Relaxed structures from a DFT study of AlMe3 adsorbed on bare zinc-blende ZnS(110)

They can include metastable forms and reference structures, such as a clean host or a free molecule. Learned potentials proposed many of the starting structures, and made any amorphous part.

A slab (AlC3H9S30Zn30), relaxed in r2SCAN+rVV10 with the first 24 atoms held:
73
Lattice="11.3905 0 0 0 10.7391 0 0 0 29" pbc="T T F"
S 1.899 3.935 5
S 5.695 3.935 5.001
S 9.492 3.935 5
S 1.899 9.304 5
S 5.695 9.304 5.001
S 9.492 9.304 5
Zn 0 5.002 5.55
Zn 3.797 5.002 5.551
Zn 7.594 5.002 5.551
Zn 0 10.371 5.551
Zn 3.797 10.371 5.551
Zn 7.594 10.371 5.551
S 0 1.351 7.039
S 3.797 1.351 7.039
S 7.594 1.351 7.039
Zn 1.899 2.704 6.959
Zn 5.695 2.704 6.959
Zn 9.492 2.704 6.959
S 0 6.721 7.039
S 3.797 6.72 7.039
S 7.594 6.72 7.039
Zn 1.899 8.074 6.959
Zn 5.695 8.073 6.959
Zn 9.492 8.074 6.959
Zn 0.009 0.003 8.931
Zn 3.797 0.009 8.938
Zn 7.585 0.003 8.931
S 1.903 4.003 8.93
S 5.691 4.003 8.93
S 9.492 4.003 8.922
Zn 0.004 5.356 8.932
Zn 3.797 5.372 8.94
Zn 7.59 5.356 8.933
S 1.902 9.376 8.935
S 5.692 9.375 8.935
S 9.492 9.385 8.927
S 3.797 1.374 10.822
S 7.598 1.368 10.817
S 11.386 1.368 10.817
S 0.006 6.697 10.82
S 3.797 6.717 10.841
S 7.587 6.697 10.82
Zn 9.492 8.008 10.821
Zn 1.89 2.739 10.922
Zn 5.704 2.739 10.922
Zn 9.492 2.751 10.912
Zn 1.891 8.06 10.894
Zn 5.703 8.06 10.894
Zn 3.797 5.001 12.347
Zn 0.074 10.415 12.301
Zn 3.797 10.398 12.293
Zn 7.52 10.415 12.301
Zn 0.004 5.128 12.54
Zn 7.589 5.128 12.54
S 9.492 9.361 12.766
S 1.9 3.937 12.882
S 5.694 3.937 12.882
S 9.492 3.937 12.853
S 1.916 9.302 12.867
S 5.677 9.302 12.867
H 0.116 7.019 13.542
H 7.478 7.019 13.541
C 7.853 6.843 14.561
C 11.13 6.843 14.561
H 8.116 5.789 14.723
H 10.867 5.788 14.723
Al 9.492 7.954 14.828
H 0.59 7.063 15.211
H 7.003 7.064 15.21
H 8.611 9.99 16.141
H 10.373 9.99 16.141
C 9.492 9.344 16.205
H 9.492 8.911 17.211

A slab (AlC3H9S30Zn30), relaxed in r2SCAN+rVV10 with the first 24 atoms held:
73
Lattice="11.3905 0 0 0 10.7391 0 0 0 29" pbc="T T F"
S 1.899 3.935 5
S 5.695 3.935 5.001
S 9.492 3.935 5
S 1.899 9.304 5
S 5.695 9.304 5.001
S 9.492 9.304 5
Zn 0 5.002 5.55
Zn 3.797 5.002 5.551
Zn 7.594 5.002 5.551
Zn 0 10.371 5.551
Zn 3.797 10.371 5.551
Zn 7.594 10.371 5.551
S 0 1.351 7.039
S 3.797 1.351 7.039
S 7.594 1.351 7.039
Zn 1.899 2.704 6.959
Zn 5.695 2.704 6.959
Zn 9.492 2.704 6.959
S 0 6.721 7.039
S 3.797 6.72 7.039
S 7.594 6.72 7.039
Zn 1.899 8.074 6.959
Zn 5.695 8.073 6.959
Zn 9.492 8.074 6.959
Zn 0 0.003 8.94
S 1.895 4.006 8.935
S 5.696 4.015 8.927
S 9.496 4.006 8.935
Zn 0 5.379 8.937
Zn 3.788 5.372 8.931
Zn 7.603 5.372 8.931
S 1.895 9.373 8.93
S 5.696 9.373 8.922
S 9.497 9.373 8.93
Zn 3.794 10.725 8.933
Zn 7.598 10.725 8.933
S 0 1.348 10.841
S 3.791 1.327 10.821
S 7.601 1.327 10.82
Zn 5.696 2.639 10.822
S 0 6.743 10.822
S 3.802 6.737 10.816
S 7.59 6.737 10.817
Zn 1.907 2.691 10.894
Zn 9.485 2.691 10.895
Zn 1.908 8.108 10.922
Zn 5.696 8.12 10.912
Zn 9.484 8.108 10.922
Zn 0 5.028 12.293
Zn 3.724 5.045 12.3
Zn 7.667 5.045 12.3
Zn 0 10.37 12.347
Zn 3.793 10.497 12.54
Zn 7.599 10.497 12.54
S 5.696 3.991 12.767
S 1.881 3.932 12.867
S 9.51 3.933 12.867
S 1.898 9.306 12.882
S 5.696 9.306 12.853
S 9.494 9.306 12.882
H 3.683 1.648 13.543
H 7.708 1.648 13.541
C 4.058 1.471 14.562
C 7.334 1.472 14.562
H 4.323 0.417 14.723
H 7.071 0.418 14.725
Al 5.696 2.583 14.831
H 3.207 1.691 15.212
H 8.185 1.694 15.21
H 4.816 4.618 16.147
H 6.578 4.618 16.144
C 5.697 3.972 16.209
H 5.698 3.538 17.214

A slab (AlC3H9S30Zn30), relaxed in r2SCAN+rVV10 with the first 24 atoms held:
73
Lattice="11.3905 0 0 0 10.7391 0 0 0 29" pbc="T T F"
S 1.899 3.935 5
S 5.695 3.935 5.001
S 9.492 3.935 5
S 1.899 9.304 5
S 5.695 9.304 5.001
S 9.492 9.304 5
Zn 0 5.002 5.55
Zn 3.797 5.002 5.551
Zn 7.594 5.002 5.551
Zn 0 10.371 5.551
Zn 3.797 10.371 5.551
Zn 7.594 10.371 5.551
S 0 1.351 7.039
S 3.797 1.351 7.039
S 7.594 1.351 7.039
Zn 1.899 2.704 6.959
Zn 5.695 2.704 6.959
Zn 9.492 2.704 6.959
S 0 6.721 7.039
S 3.797 6.72 7.039
S 7.594 6.72 7.039
Zn 1.899 8.074 6.959
Zn 5.695 8.073 6.959
Zn 9.492 8.074 6.959
Zn 0.009 0.003 8.931
Zn 3.798 0.009 8.938
Zn 7.585 0.003 8.931
S 1.903 4.003 8.93
S 5.691 4.003 8.93
S 9.493 4.003 8.922
Zn 0.004 5.356 8.933
Zn 3.797 5.372 8.94
Zn 7.59 5.356 8.933
S 1.903 9.375 8.935
S 5.692 9.375 8.935
S 9.492 9.384 8.927
S 3.798 1.374 10.822
S 7.599 1.367 10.817
S 11.387 1.367 10.816
S 0.007 6.696 10.821
S 3.798 6.717 10.842
S 7.588 6.696 10.821
Zn 9.493 8.008 10.822
Zn 1.891 2.739 10.922
Zn 5.705 2.739 10.922
Zn 9.493 2.751 10.912
Zn 1.891 8.06 10.895
Zn 5.704 8.06 10.895
Zn 3.798 5 12.347
Zn 0.074 10.415 12.3
Zn 3.797 10.397 12.293
Zn 7.521 10.415 12.3
Zn 0.005 5.127 12.541
Zn 7.591 5.127 12.541
S 9.493 9.36 12.768
S 1.901 3.936 12.882
S 5.695 3.937 12.882
S 9.493 3.936 12.854
S 1.917 9.302 12.867
S 5.678 9.302 12.867
H 0.118 7.015 13.544
H 7.479 7.019 13.545
C 7.858 6.84 14.563
C 11.134 6.84 14.565
H 8.124 5.786 14.72
H 10.871 5.786 14.727
Al 9.496 7.951 14.832
H 0.595 7.062 15.212
H 7.009 7.057 15.216
H 10.382 9.982 16.149
C 9.498 9.339 16.211
H 8.62 9.988 16.151
H 9.499 8.902 17.216
